Relaxed structures from a DFT study of these cases:
- the reaction C3H9Si* + H2 → C3H10Si + H* at a full inhibitor layer of (dimethylamino)trimethylsilane (bound by SiMe3(NMe2) + H* → SiC3H9* + C2H7N; 2.0 per nm²) on β-Si3N4(0001) with 6.0 OH and 6.0 NH per nm²
- H2 adsorbed on a full inhibitor layer of (dimethylamino)trimethylsilane (bound by SiMe3(NMe2) + H* → SiC3H9* + C2H7N; 2.0 per nm²) on β-Si3N4(0001) with 6.0 OH and 6.0 NH per nm²

They can include metastable forms and reference structures, such as a clean host or a free molecule. Learned potentials proposed many of the starting structures, and made any amorphous part.

A slab (C9H60N60O9Si48), relaxed in r2SCAN+rVV10 with the first 60 atoms held:
186
Lattice="13.1581 0 0 -6.5791 11.3953 0 0 0 27.5" pbc="T T F"
H 10.907 0.976 6
H 6.859 1.361 6
H 1.971 1.461 6
H 4.328 4.775 6
H 0.28 5.159 6
H 8.55 5.26 6
H -2.251 8.573 6
H 6.859 8.958 6
H 1.971 9.058 6
H 4.546 1.866 6.36
H -0.657 2.727 6.36
H 9.269 3.005 6.359
H -2.033 5.664 6.36
H 5.922 6.525 6.36
H 2.689 6.803 6.359
H 4.546 9.463 6.36
H -0.657 10.323 6.36
H -3.89 10.602 6.359
N 8.772 0 7.197
Si 10.487 0.212 7.197
Si 7.731 1.379 7.197
Si 1.52 2.207 7.197
N -0.203 2.392 7.197
N 4.609 2.426 7.197
N 8.752 2.779 7.197
N 2.193 3.798 7.197
Si 3.908 4.011 7.197
Si 1.152 5.177 7.197
Si 8.099 6.006 7.197
N -1.97 6.225 7.197
N 6.376 6.191 7.197
N 2.173 6.577 7.197
N -4.386 7.597 7.197
Si -2.672 7.809 7.197
Si 7.731 8.975 7.197
Si 1.52 9.804 7.197
N -0.203 9.989 7.197
N 4.609 10.023 7.197
N -4.406 10.375 7.197
N 4.386 0 8.649
N 10.985 1.02 8.649
N 1.97 1.372 8.649
N 6.783 1.406 8.649
Si 5.059 1.591 8.649
Si -1.152 2.42 8.649
Si 9.251 3.586 8.649
N -2.193 3.799 8.649
N 4.406 4.818 8.649
N 0.203 5.205 8.649
N 8.549 5.171 8.649
Si -1.52 5.389 8.649
Si 5.427 6.218 8.649
Si 2.672 7.384 8.649
N 4.386 7.597 8.649
N -2.173 8.617 8.649
N 1.97 8.969 8.649
N 6.782 9.003 8.649
Si 5.059 9.188 8.649
Si -1.152 10.017 8.649
Si -3.908 11.183 8.649
N 8.77 0.001 10.12
Si 10.49 0.2 10.101
Si 7.738 1.391 10.098
Si 1.508 2.209 10.095
N -0.219 2.392 10.099
N 4.617 2.411 10.103
N 8.765 2.789 10.096
N 2.191 3.8 10.12
Si 3.911 3.998 10.101
Si 1.159 5.189 10.098
Si 8.087 6.008 10.095
N -1.963 6.209 10.103
N 6.36 6.19 10.099
N 2.185 6.588 10.096
N 8.77 7.598 10.12
Si -2.668 7.797 10.101
Si 7.738 8.987 10.098
Si 1.509 9.806 10.095
N -0.219 9.988 10.099
N 4.617 10.008 10.103
N -4.394 10.386 10.096
N 1.977 1.383 11.536
N 6.797 1.427 11.549
N 0.218 5.225 11.549
N 8.556 5.181 11.536
N 1.977 8.98 11.536
N 6.797 9.024 11.549
N 10.98 1.002 11.555
Si 5.078 1.584 11.567
Si -1.157 2.4 11.565
Si 9.249 3.6 11.555
N 4.401 4.8 11.555
Si -1.501 5.383 11.567
Si 5.422 6.199 11.565
Si 2.67 7.399 11.555
N -2.178 8.599 11.555
Si 5.078 9.181 11.567
Si -1.157 9.997 11.565
Si -3.909 11.197 11.555
N -2.191 3.794 11.667
N 4.388 7.593 11.666
N -2.191 11.391 11.666
N -0.134 2.391 12.923
N 6.445 6.19 12.923
N -0.134 9.988 12.922
Si 10.482 0.232 13.022
Si 7.724 1.339 13.015
Si 1.545 2.211 13.001
N 4.58 2.448 12.986
N 8.752 2.725 12.958
Si 3.903 4.03 13.022
Si 1.145 5.138 13.015
Si 8.124 6.009 13.001
N -2 6.247 12.986
N 2.173 6.523 12.958
Si -2.676 7.828 13.022
Si 7.724 8.936 13.015
Si 1.545 9.808 13.001
N 4.58 10.046 12.986
N -4.406 10.321 12.957
N 2.203 3.79 13.154
N -4.376 7.589 13.155
N 2.203 11.387 13.154
H 4.087 1.822 13.624
H 9.53 2.641 13.609
H -2.492 5.621 13.624
H 2.95 6.441 13.61
H 4.088 9.419 13.624
H -3.628 10.239 13.609
H -0.585 2.705 13.772
H 5.994 6.505 13.772
H -0.586 10.296 13.773
H 1.865 0.414 14.183
H 6.003 1.96 14.179
H 8.446 4.211 14.18
H -0.575 5.759 14.181
H 1.864 8.011 14.185
H 6.004 9.559 14.18
O 10.951 1.124 14.294
O 2.065 1.36 14.304
O 6.752 1.354 14.328
O 4.372 4.922 14.295
O 0.174 5.153 14.329
O 8.644 5.158 14.304
O -2.206 8.721 14.294
O 2.064 8.958 14.305
O 6.752 8.952 14.328
Si 10.946 1.122 15.959
Si 4.373 4.915 15.959
Si -2.212 8.723 15.959
H 0.23 1.55 16.134
H 3.551 2.584 16.138
H -0.675 3.065 16.134
H 6.809 5.374 16.12
H -3.054 6.4 16.142
H 5.884 6.877 16.139
H -4.652 9.17 16.149
H 0.229 9.152 16.144
H 3.521 10.195 16.137
H -0.676 10.667 16.119
H 8.507 1.574 16.151
H 9.442 3.078 16.202
H 1.929 5.336 16.163
H 2.844 6.851 16.212
H -3.72 10.676 16.198
H 5.32 2.641 16.282
H -1.286 6.442 16.296
H 5.289 10.235 16.292
C -0.681 2.032 16.496
C 9.425 2.033 16.527
C 2.842 5.805 16.536
C 5.895 5.841 16.493
C -3.735 9.631 16.525
C -0.684 9.638 16.494
C 4.39 3.15 16.553
C -2.212 6.96 16.56
C 4.363 10.754 16.556
H 9.373 2.041 17.619
H -0.627 2.074 17.588
H 4.307 3.112 17.642
H 2.795 5.811 17.628
H 5.957 5.875 17.584
H -2.302 6.926 17.649
H -3.788 9.64 17.617
H -0.637 9.695 17.586
H 4.272 10.718 17.645

A slab (C9H62N60O9Si48), relaxed in r2SCAN+rVV10 with the first 60 atoms held:
188
Lattice="13.1581 0 0 -6.5791 11.3953 0 0 0 27.5" pbc="T T F"
H 10.907 0.976 6
H 6.859 1.361 6
H 1.971 1.461 6
H 4.328 4.775 6
H 0.28 5.159 6
H 8.55 5.26 6
H -2.251 8.573 6
H 6.859 8.958 6
H 1.971 9.058 6
H 4.546 1.866 6.36
H -0.657 2.727 6.36
H 9.269 3.005 6.359
H -2.033 5.664 6.36
H 5.922 6.525 6.36
H 2.689 6.803 6.359
H 4.546 9.463 6.36
H -0.657 10.323 6.36
H -3.89 10.602 6.359
N 8.772 0 7.197
Si 10.487 0.212 7.197
Si 7.731 1.379 7.197
Si 1.52 2.207 7.197
N -0.203 2.392 7.197
N 4.609 2.426 7.197
N 8.752 2.779 7.197
N 2.193 3.798 7.197
Si 3.908 4.011 7.197
Si 1.152 5.177 7.197
Si 8.099 6.006 7.197
N -1.97 6.225 7.197
N 6.376 6.191 7.197
N 2.173 6.577 7.197
N -4.386 7.597 7.197
Si -2.672 7.809 7.197
Si 7.731 8.975 7.197
Si 1.52 9.804 7.197
N -0.203 9.989 7.197
N 4.609 10.023 7.197
N -4.406 10.375 7.197
N 4.386 0 8.649
N 10.985 1.02 8.649
N 1.97 1.372 8.649
N 6.783 1.406 8.649
Si 5.059 1.591 8.649
Si -1.152 2.42 8.649
Si 9.251 3.586 8.649
N -2.193 3.799 8.649
N 4.406 4.818 8.649
N 0.203 5.205 8.649
N 8.549 5.171 8.649
Si -1.52 5.389 8.649
Si 5.427 6.218 8.649
Si 2.672 7.384 8.649
N 4.386 7.597 8.649
N -2.173 8.617 8.649
N 1.97 8.969 8.649
N 6.782 9.003 8.649
Si 5.059 9.188 8.649
Si -1.152 10.017 8.649
Si -3.908 11.183 8.649
N 8.77 0.001 10.12
Si 10.49 0.2 10.101
Si 7.738 1.39 10.098
Si 1.508 2.209 10.095
N -0.219 2.391 10.099
N 4.617 2.411 10.103
N 8.765 2.789 10.095
N 2.191 3.8 10.119
Si 3.911 3.998 10.101
Si 1.159 5.189 10.098
Si 8.087 6.008 10.095
N -1.962 6.209 10.103
N 6.36 6.19 10.099
N 2.185 6.588 10.096
N 8.77 7.598 10.119
Si -2.668 7.797 10.101
Si 7.738 8.987 10.098
Si 1.508 9.806 10.095
N -0.219 9.988 10.099
N 4.617 10.008 10.103
N -4.394 10.386 10.096
N 1.977 1.382 11.536
N 6.797 1.427 11.549
N 0.218 5.225 11.549
N 8.555 5.181 11.536
N 1.977 8.98 11.536
N 6.798 9.024 11.55
N 10.98 1.002 11.555
Si 5.078 1.584 11.567
Si -1.157 2.4 11.565
Si 9.249 3.601 11.554
N 4.402 4.8 11.556
Si -1.501 5.383 11.567
Si 5.422 6.199 11.566
Si 2.67 7.399 11.555
N -2.178 8.598 11.555
Si 5.078 9.181 11.568
Si -1.157 9.997 11.565
Si -3.909 11.197 11.555
N -2.191 3.794 11.666
N 4.389 7.593 11.667
N -2.191 11.391 11.666
N -0.134 2.392 12.922
N 6.446 6.191 12.923
N -0.134 9.989 12.922
Si 10.482 0.232 13.022
Si 7.724 1.34 13.015
Si 1.545 2.21 13.001
N 4.579 2.448 12.986
N 8.752 2.725 12.957
Si 3.903 4.029 13.022
Si 1.145 5.137 13.016
Si 8.125 6.009 13.001
N -1.999 6.247 12.986
N 2.174 6.522 12.957
Si -2.676 7.828 13.022
Si 7.724 8.936 13.017
Si 1.545 9.808 13.001
N 4.58 10.046 12.986
N -4.406 10.321 12.958
N 2.203 3.79 13.155
N -4.376 7.589 13.154
N 2.203 11.387 13.155
H 4.085 1.822 13.623
H 9.531 2.641 13.608
H -2.493 5.621 13.623
H 2.951 6.441 13.61
H 4.087 9.42 13.625
H -3.627 10.238 13.609
H -0.586 2.702 13.772
H 5.995 6.505 13.772
H -0.586 10.299 13.772
H 1.865 0.411 14.177
H 6.001 1.962 14.174
H 8.449 4.21 14.177
H -0.577 5.758 14.178
H 1.864 8.01 14.182
H 6.005 9.56 14.182
O 10.951 1.126 14.293
O 2.062 1.358 14.303
O 6.751 1.358 14.327
O 4.373 4.92 14.295
O 0.174 5.154 14.329
O 8.647 5.157 14.302
O -2.205 8.72 14.294
O 2.064 8.956 14.303
O 6.753 8.953 14.33
Si 10.928 1.133 15.958
Si 4.364 4.91 15.959
Si -2.205 8.717 15.958
H 8.501 1.666 16.121
H 3.431 2.619 16.131
H -0.644 3.033 16.136
H 6.817 5.257 16.118
H 1.942 5.45 16.145
H -3.058 6.398 16.139
H 0.239 9.138 16.132
H 3.426 10.237 16.128
H -0.662 10.656 16.127
H 0.221 1.495 16.154
H 9.486 3.139 16.173
H 5.962 6.799 16.179
H 2.932 6.919 16.195
H -4.643 9.176 16.163
H -3.703 10.677 16.209
H 5.199 2.593 16.283
H -1.289 6.432 16.288
H 5.192 10.219 16.308
C -0.68 2.003 16.505
C 9.43 2.096 16.504
C 5.927 5.755 16.508
C 2.875 5.875 16.523
C -3.721 9.631 16.533
C -0.671 9.624 16.493
C 4.293 3.145 16.55
C -2.212 6.954 16.555
C 4.281 10.768 16.559
H -0.636 2.052 17.597
H 9.365 2.113 17.595
H 4.204 3.11 17.639
H 5.996 5.758 17.599
H 2.819 5.888 17.615
H -2.299 6.918 17.644
H -3.767 9.638 17.625
H -0.618 9.669 17.584
H 4.175 10.736 17.646
H -6.016 11.169 18.518
H 6.856 10.682 18.999

A slab (C9H60N60O9Si48), relaxed in r2SCAN+rVV10 with the first 60 atoms held:
186
Lattice="13.1581 0 0 -6.5791 11.3953 0 0 0 27.5" pbc="T T F"
H 10.907 0.976 6
H 6.859 1.361 6
H 1.971 1.461 6
H 4.328 4.775 6
H 0.28 5.159 6
H 8.55 5.26 6
H -2.251 8.573 6
H 6.859 8.958 6
H 1.971 9.058 6
H 4.546 1.866 6.36
H -0.657 2.727 6.36
H 9.269 3.005 6.359
H -2.033 5.664 6.36
H 5.922 6.525 6.36
H 2.689 6.803 6.359
H 4.546 9.463 6.36
H -0.657 10.323 6.36
H -3.89 10.602 6.359
N 8.772 0 7.197
Si 10.487 0.212 7.197
Si 7.731 1.379 7.197
Si 1.52 2.207 7.197
N -0.203 2.392 7.197
N 4.609 2.426 7.197
N 8.752 2.779 7.197
N 2.193 3.798 7.197
Si 3.908 4.011 7.197
Si 1.152 5.177 7.197
Si 8.099 6.006 7.197
N -1.97 6.225 7.197
N 6.376 6.191 7.197
N 2.173 6.577 7.197
N -4.386 7.597 7.197
Si -2.672 7.809 7.197
Si 7.731 8.975 7.197
Si 1.52 9.804 7.197
N -0.203 9.989 7.197
N 4.609 10.023 7.197
N -4.406 10.375 7.197
N 4.386 0 8.649
N 10.985 1.02 8.649
N 1.97 1.372 8.649
N 6.783 1.406 8.649
Si 5.059 1.591 8.649
Si -1.152 2.42 8.649
Si 9.251 3.586 8.649
N -2.193 3.799 8.649
N 4.406 4.818 8.649
N 0.203 5.205 8.649
N 8.549 5.171 8.649
Si -1.52 5.389 8.649
Si 5.427 6.218 8.649
Si 2.672 7.384 8.649
N 4.386 7.597 8.649
N -2.173 8.617 8.649
N 1.97 8.969 8.649
N 6.782 9.003 8.649
Si 5.059 9.188 8.649
Si -1.152 10.017 8.649
Si -3.908 11.183 8.649
N 8.77 0.001 10.119
Si 10.49 0.2 10.101
Si 7.738 1.391 10.098
Si 1.508 2.209 10.095
N -0.219 2.392 10.099
N 4.617 2.411 10.103
N 8.765 2.789 10.096
N 2.191 3.8 10.12
Si 3.911 3.998 10.101
Si 1.159 5.189 10.098
Si 8.087 6.008 10.095
N -1.963 6.209 10.103
N 6.36 6.19 10.099
N 2.185 6.588 10.096
N 8.77 7.598 10.12
Si -2.668 7.797 10.101
Si 7.738 8.988 10.098
Si 1.508 9.806 10.095
N -0.219 9.988 10.099
N 4.617 10.008 10.103
N -4.394 10.386 10.096
N 1.976 1.383 11.536
N 6.797 1.427 11.549
N 0.219 5.226 11.549
N 8.555 5.181 11.536
N 1.977 8.98 11.536
N 6.798 9.024 11.549
N 10.98 1.002 11.555
Si 5.078 1.584 11.568
Si -1.157 2.401 11.565
Si 9.249 3.6 11.554
N 4.401 4.8 11.555
Si -1.501 5.383 11.567
Si 5.422 6.199 11.565
Si 2.67 7.399 11.555
N -2.178 8.599 11.556
Si 5.078 9.181 11.567
Si -1.157 9.997 11.565
Si -3.909 11.197 11.555
N -2.191 3.795 11.666
N 4.388 7.593 11.667
N -2.191 11.391 11.667
N -0.134 2.393 12.922
N 6.446 6.191 12.922
N -0.133 9.988 12.922
Si 10.482 0.232 13.022
Si 7.724 1.339 13.016
Si 1.545 2.211 13.001
N 4.58 2.448 12.987
N 8.753 2.725 12.958
Si 3.903 4.03 13.023
Si 1.146 5.138 13.016
Si 8.124 6.009 13.001
N -1.999 6.247 12.986
N 2.174 6.523 12.957
Si -2.676 7.828 13.023
Si 7.724 8.936 13.016
Si 1.545 9.808 13.001
N 4.58 10.046 12.986
N -4.406 10.321 12.958
N 2.203 3.79 13.155
N -4.376 7.588 13.156
N 2.203 11.387 13.155
H 4.086 1.822 13.624
H 9.532 2.64 13.608
H -2.493 5.621 13.623
H 2.951 6.441 13.609
H 4.087 9.419 13.624
H -3.628 10.238 13.609
H -0.585 2.705 13.772
H 5.995 6.507 13.771
H -0.586 10.295 13.773
H 1.865 0.412 14.18
H 6.002 1.962 14.176
H 8.449 4.207 14.171
H -0.576 5.761 14.178
H 1.866 8.011 14.184
H 6.003 9.558 14.178
O 10.952 1.124 14.294
O 2.064 1.359 14.303
O 6.752 1.357 14.328
O 4.373 4.922 14.294
O 0.174 5.156 14.329
O 8.645 5.154 14.301
O -2.206 8.721 14.294
O 2.066 8.957 14.304
O 6.752 8.953 14.329
Si 10.942 1.124 15.959
Si 4.364 4.92 15.959
Si -2.219 8.716 15.959
H 0.23 1.523 16.139
H 8.508 1.608 16.143
H 3.437 2.628 16.14
H -0.657 3.048 16.14
H 6.816 5.278 16.126
H 1.939 5.453 16.141
H -3.134 6.42 16.138
H 0.232 9.079 16.146
H -4.646 9.239 16.133
H 3.486 10.209 16.139
H 9.463 3.099 16.192
H 5.954 6.817 16.163
H 2.926 6.925 16.192
H -0.632 10.617 16.151
H -3.667 10.715 16.2
H 5.206 2.607 16.286
H -1.365 6.407 16.283
H 5.254 10.225 16.294
C -0.676 2.015 16.501
C 9.431 2.055 16.52
C 5.921 5.777 16.504
C 2.871 5.881 16.519
C -0.667 9.583 16.508
C -3.718 9.668 16.519
C 4.3 3.157 16.555
C -2.273 6.953 16.554
C 4.335 10.756 16.558
H -0.623 2.054 17.592
H 9.375 2.067 17.612
H 4.214 3.123 17.645
H 5.983 5.794 17.596
H 2.814 5.895 17.611
H -2.359 6.917 17.643
H -0.616 9.617 17.599
H -3.781 9.672 17.611
H 4.244 10.723 17.647

A slab (C6H52N60O9Si47), relaxed in r2SCAN+rVV10 with the first 60 atoms held:
174
Lattice="13.1581 0 0 -6.5791 11.3953 0 0 0 27.5" pbc="T T F"
H 10.907 0.976 6
H 6.859 1.361 6
H 1.971 1.461 6
H 4.328 4.775 6
H 0.28 5.159 6
H 8.55 5.26 6
H -2.251 8.573 6
H 6.859 8.958 6
H 1.971 9.058 6
H 4.546 1.866 6.36
H -0.657 2.727 6.36
H 9.269 3.005 6.359
H -2.033 5.664 6.36
H 5.922 6.525 6.36
H 2.689 6.803 6.359
H 4.546 9.463 6.36
H -0.657 10.323 6.36
H -3.89 10.602 6.359
N 8.772 0 7.197
Si 10.487 0.212 7.197
Si 7.731 1.379 7.197
Si 1.52 2.207 7.197
N -0.203 2.392 7.197
N 4.609 2.426 7.197
N 8.752 2.779 7.197
N 2.193 3.798 7.197
Si 3.908 4.011 7.197
Si 1.152 5.177 7.197
Si 8.099 6.006 7.197
N -1.97 6.225 7.197
N 6.376 6.191 7.197
N 2.173 6.577 7.197
N -4.386 7.597 7.197
Si -2.672 7.809 7.197
Si 7.731 8.975 7.197
Si 1.52 9.804 7.197
N -0.203 9.989 7.197
N 4.609 10.023 7.197
N -4.406 10.375 7.197
N 4.386 0 8.649
N 10.985 1.02 8.649
N 1.97 1.372 8.649
N 6.783 1.406 8.649
Si 5.059 1.591 8.649
Si -1.152 2.42 8.649
Si 9.251 3.586 8.649
N -2.193 3.799 8.649
N 4.406 4.818 8.649
N 0.203 5.205 8.649
N 8.549 5.171 8.649
Si -1.52 5.389 8.649
Si 5.427 6.218 8.649
Si 2.672 7.384 8.649
N 4.386 7.597 8.649
N -2.173 8.617 8.649
N 1.97 8.969 8.649
N 6.782 9.003 8.649
Si 5.059 9.188 8.649
Si -1.152 10.017 8.649
Si -3.908 11.183 8.649
N 8.773 0.003 10.121
Si 10.494 0.197 10.099
Si 7.739 1.392 10.101
Si 1.504 2.208 10.097
N -0.221 2.398 10.099
N 4.613 2.408 10.104
N 8.768 2.79 10.098
N 2.19 3.797 10.12
Si 3.91 3.997 10.101
Si 1.16 5.189 10.095
Si 8.088 6.007 10.095
N -1.962 6.213 10.101
N 6.36 6.186 10.099
N 2.184 6.588 10.096
N 8.77 7.598 10.117
Si -2.669 7.8 10.101
Si 7.738 8.987 10.098
Si 1.509 9.808 10.096
N -0.219 9.992 10.099
N 4.616 10.005 10.101
N -4.395 10.387 10.097
N 1.941 1.372 11.548
N 0.218 5.226 11.546
N 8.558 5.182 11.535
N 1.977 8.983 11.537
N 6.797 9.019 11.547
N 11.001 0.994 11.55
N 6.799 1.432 11.554
Si 5.079 1.585 11.571
Si -1.164 2.406 11.561
Si 9.249 3.601 11.559
N 4.396 4.797 11.556
Si -1.503 5.392 11.564
Si 5.422 6.193 11.566
Si 2.671 7.405 11.553
N -2.178 8.602 11.554
Si 5.078 9.175 11.564
Si -1.157 10.001 11.567
Si -3.915 11.194 11.56
N 4.383 -0.001 11.668
N -2.188 3.801 11.666
N 4.389 7.587 11.661
N 6.445 6.179 12.923
N -0.13 9.997 12.921
Si 10.481 0.221 13.02
Si 7.729 1.348 13.026
Si 1.532 2.212 13.01
N -0.17 2.419 12.97
N 4.568 2.448 12.984
N 8.763 2.727 12.963
Si 3.893 4.028 13.022
Si 1.151 5.154 13.006
Si 8.126 6.008 13.002
N -1.998 6.252 12.986
N 2.174 6.531 12.958
Si -2.678 7.834 13.023
Si 7.72 8.932 13.017
Si 1.55 9.815 13.006
N 4.576 10.037 12.972
N -4.414 10.321 12.963
N 2.188 3.791 13.149
N -4.377 7.588 13.148
N 8.787 0 13.157
H 4.093 1.819 13.632
H 9.539 2.631 13.618
H -0.471 3.14 13.625
H -2.5 5.629 13.62
H 2.948 6.453 13.615
H 4.107 9.416 13.631
H -3.639 10.238 13.618
H 5.992 6.482 13.775
H -0.582 10.3 13.774
H 1.855 0.416 14.207
H 11.863 1.405 14.227
H 6.016 1.981 14.197
H 8.468 4.219 14.201
H -0.587 5.748 14.169
H 1.856 8.023 14.2
H 6.025 9.56 14.238
O 10.95 1.087 14.322
O 2.043 1.366 14.314
O 6.76 1.369 14.337
O 4.357 4.921 14.293
O 0.159 5.133 14.306
O 8.656 5.169 14.305
O -2.209 8.729 14.29
O 6.758 8.93 14.336
O 2.069 8.966 14.307
Si 4.342 4.93 15.96
Si -2.208 8.735 15.958
H 3.386 2.651 16.149
H 1.923 5.495 16.123
H 5.972 6.798 16.126
H 0.242 9.117 16.136
H -4.639 9.239 16.146
H -0.63 10.648 16.123
H 6.798 5.24 16.16
H -3.101 6.43 16.152
H 2.929 6.956 16.168
H -3.67 10.723 16.195
H 5.153 2.608 16.305
H -1.333 6.435 16.289
C 5.908 5.772 16.502
C 2.858 5.916 16.502
C -0.662 9.617 16.49
C -3.711 9.678 16.52
C 4.253 3.172 16.565
C -2.245 6.975 16.559
H 5.951 5.827 17.593
H 2.795 5.938 17.593
H -2.324 6.944 17.649
H -3.764 9.69 17.612
H -0.61 9.665 17.581
H 4.161 3.147 17.654
